Relaxed crystal structures

TaFe4Ir (P3m1), relaxed in r2SCAN:
{"group": "P3m1", "cell": {"a": 4.22, "c": 5.186}, "sites": [["Ta", "1a", 0, 0, 0], ["Ir", "1b", "1/3", "2/3", 0.184], ["Fe", "1c", "2/3", "1/3", 0.3598], ["Fe", "1a", 0, 0, 0.5088], ["Fe", "1b", "1/3", "2/3", 0.6736], ["Fe", "1c", "2/3", "1/3", 0.8297]]}
